Relaxed surfaces of TiV2N3 (P-3m1)

Miller indices refer to the conventional cell with roughly a = 2.9 Å, c = 7.2 Å. A slab's termination, or an adsorbate's site, needn't be the most stable one. Unless it was free, the lattice is the bulk crystal's, which may come from another functional.

A (10-12) slab (18 N, 6 Ti and 12 V atoms, net moment 1 μB), relaxed in r2SCAN with the first 12 atoms held:
36
Lattice="2.944 0 0 0 8.8317 0 0 0 25.3743" pbc="T T F"
N 0 0.035 11.63
Ti 1.472 4.451 11.63
N 0 5.929 11.597
V 1.472 7.412 11.58
V 1.472 1.49 11.68
N 0 2.973 11.662
Ti 0 2.991 13.745
N 1.472 4.468 13.712
V 0 5.952 13.695
N 1.472 7.407 13.745
V 0 0.03 13.795
N 1.472 1.513 13.777
N 0 0.021 7.28
N 0 2.917 7.399
N 0 5.897 7.401
V 1.472 1.446 7.532
Ti 1.472 7.407 7.488
V 1.472 4.348 7.564
V 0 0.036 9.45
N 1.472 1.501 9.511
Ti 0 5.897 9.515
N 1.472 7.391 9.457
V 0 2.966 9.559
N 1.472 4.434 9.555
N 0 3.007 15.82
V 1.472 4.476 15.815
N 0 0.05 15.917
Ti 1.472 1.545 15.859
N 0 5.941 15.864
V 1.472 7.406 15.924
V 0 3.093 17.81
V 0 5.996 17.842
Ti 0 0.035 17.887
N 1.472 1.544 17.974
N 1.472 4.525 17.975
N 1.472 7.421 18.094

A (10-13) slab (36 N, 12 Ti and 24 V atoms, net moment 1.4 μB), relaxed in r2SCAN with the first 26 atoms held:
72
Lattice="5.9234 0 0 -1.6395 10.606 0 0 0 25.2032" pbc="T T F"
V -0.109 7.911 10.851
V 2.853 7.911 10.851
N 1.305 9.397 11.136
N 4.266 9.397 11.136
V 1.395 0.277 11.42
V 4.357 0.277 11.42
N -0.091 1.726 11.719
N 2.871 1.726 11.719
Ti 1.393 3.164 12.011
Ti 4.354 3.164 12.011
N -0.086 4.601 12.303
N 2.876 4.601 12.303
V 1.39 6.05 12.602
V 4.352 6.05 12.602
N -0.159 7.536 12.886
N 2.803 7.536 12.886
V 1.254 9.022 13.171
V 4.216 9.022 13.171
N -0.232 10.472 13.47
N 2.73 10.472 13.47
Ti -0.071 1.303 13.762
Ti 2.891 1.303 13.762
N 1.413 2.74 14.053
N 4.375 2.74 14.053
V -0.073 4.19 14.352
V 2.888 4.19 14.352
V 1.398 1.561 7.623
N -0.014 2.667 7.697
N 2.818 2.677 7.661
V 4.336 3.934 8.057
V 1.39 4.125 8.139
N -0.13 5.496 8.182
N 2.855 5.495 8.19
Ti 1.344 6.905 8.613
Ti 4.308 6.891 8.604
N 2.84 8.322 8.713
N -0.133 8.357 8.762
V 1.424 9.64 9.229
N 1.401 0.633 9.257
N 4.387 0.55 9.338
V 4.224 9.684 9.255
V -0.251 2.012 9.671
V 2.968 2.064 9.685
N 1.372 3.567 9.999
N 4.335 3.575 9.988
Ti -0.1 5.025 10.27
Ti 2.861 5.031 10.268
N 1.374 6.473 10.547
N 4.339 6.478 10.54
N 1.359 5.672 14.622
N 4.321 5.689 14.612
V -0.164 7.181 14.886
V 2.743 7.18 14.877
N 1.29 8.638 15.243
N 4.245 8.606 15.214
Ti -0.146 10.132 15.565
Ti 2.735 10.139 15.587
N 2.914 0.971 15.816
N -0.044 0.947 15.972
V 1.408 2.498 16.011
V 4.327 2.484 15.983
N -0.151 3.836 16.442
N 2.828 3.822 16.451
V 4.267 5.237 16.463
V 1.272 5.291 16.502
N -0.143 6.643 16.972
N 2.786 6.631 16.974
Ti 4.284 7.974 17.079
Ti 1.326 8.181 17.157
N -0.247 9.456 17.579
N 2.863 9.453 17.58
V 5.916 0.017 17.711

A (10-13) slab (36 N, 12 Ti and 24 V atoms, net moment 1.3 μB), relaxed in r2SCAN with the first 26 atoms held:
72
Lattice="5.9234 0 0 -1.6395 10.606 0 0 0 25.2032" pbc="T T F"
N 1.305 9.397 10.851
N 4.266 9.397 10.851
V 1.395 0.277 11.136
V 4.357 0.277 11.136
N -0.091 1.726 11.434
N 2.871 1.726 11.434
Ti 1.393 3.164 11.726
Ti 4.354 3.164 11.726
N -0.086 4.601 12.018
N 2.876 4.601 12.018
V 1.39 6.05 12.317
V 4.352 6.05 12.317
N -0.159 7.536 12.602
N 2.803 7.536 12.602
V 1.254 9.022 12.886
V 4.216 9.022 12.886
N -0.232 10.472 13.185
N 2.73 10.472 13.185
Ti -0.071 1.303 13.477
Ti 2.891 1.303 13.477
N 1.413 2.74 13.769
N 4.375 2.74 13.769
V -0.073 4.19 14.067
V 2.888 4.19 14.067
N 1.34 5.676 14.352
N 4.301 5.676 14.352
N -0.01 2.838 7.451
V 1.224 4.096 7.853
V 4.449 4.129 7.852
N 2.843 5.469 7.87
N -0.1 5.553 7.89
Ti 1.372 6.911 8.325
Ti 4.303 6.91 8.33
N -0.113 8.387 8.477
N 2.847 8.369 8.471
V 1.393 9.768 8.938
V 4.367 9.797 8.945
N 1.465 0.613 9.046
N 4.42 0.593 9.029
V -0.166 1.981 9.221
V 2.864 1.925 9.461
N 1.394 3.542 9.676
N 4.326 3.532 9.664
Ti -0.106 5.032 10.007
Ti 2.881 5.025 9.971
N 1.379 6.474 10.253
N 4.342 6.485 10.261
V -0.115 7.93 10.566
V 2.849 7.917 10.584
V 2.759 7.142 14.637
V -0.205 7.155 14.619
N 4.226 8.587 14.943
N 1.265 8.599 14.95
Ti -0.237 10.047 15.232
Ti 2.75 10.041 15.196
N -0.042 0.934 15.54
N 2.89 0.925 15.527
V 1.419 2.541 15.742
V 4.45 2.485 15.982
N -0.136 3.874 16.175
N 2.818 3.854 16.158
V 1.252 5.305 16.266
V 4.201 5.275 16.259
N -0.203 6.704 16.733
N 2.757 6.686 16.726
Ti 1.272 8.161 16.879
Ti 4.265 8.162 16.873
V 3.06 0.37 17.35
N 2.744 9.52 17.314
N -0.199 9.603 17.333
V 5.758 0.337 17.351
N 4.293 1.628 17.752

A (10-11) slab (30 N, 10 Ti and 20 V atoms, net moment 3.4 μB), relaxed in r2SCAN with the first 22 atoms held:
60
Lattice="5.9234 0 0 1.3574 7.7238 0 0 0 26.7187" pbc="T T F"
V 1.531 0.246 11.375
V 4.493 0.246 11.375
N 1.413 6.542 11.766
N 4.375 6.542 11.766
Ti 2.891 5.129 12.157
Ti 5.853 5.129 12.157
N 1.408 3.716 12.549
N 4.369 3.716 12.549
V 2.894 2.288 12.94
V 5.856 2.288 12.94
N 1.481 0.834 13.359
N 4.442 0.834 13.359
V 1.425 7.105 13.779
V 4.387 7.105 13.779
N 2.911 5.677 14.17
N 5.873 5.677 14.17
Ti 1.428 4.264 14.561
Ti 4.39 4.264 14.561
N 2.906 2.851 14.953
N 5.868 2.851 14.953
V 1.431 1.423 15.343
V 4.392 1.423 15.343
Ti 2.855 6.395 7.444
N 1.463 5.211 7.782
N 4.289 5.225 7.778
V 5.865 4.03 8.305
V 2.94 3.81 8.422
N 1.493 2.519 8.526
N 4.459 2.518 8.484
V 3.033 1.244 9.134
V 5.93 1.262 9.07
N 2.882 7.436 9.163
N 5.824 7.489 9.347
Ti 1.335 6.092 9.73
Ti 4.404 6.074 9.717
N 2.892 4.591 10.187
N 5.851 4.599 10.151
V 1.434 3.157 10.539
V 4.389 3.162 10.543
N 2.948 1.698 10.968
N 5.918 1.705 10.956
N 1.363 7.687 15.763
N 4.333 7.695 15.751
V 2.891 6.231 16.176
V 5.847 6.236 16.18
N 4.389 4.802 16.532
N 1.43 4.794 16.568
Ti 2.877 3.318 17.002
Ti 5.946 3.3 16.989
N 1.456 1.904 17.372
V 2.89 0.425 17.585
V 5.917 0.406 17.649
N 4.399 1.956 17.556
N 2.821 6.875 18.234
N 5.787 6.873 18.193
V 4.341 5.582 18.297
V 1.415 5.362 18.414
N 2.991 4.167 18.941
N 5.817 4.181 18.937
Ti 4.426 2.998 19.275
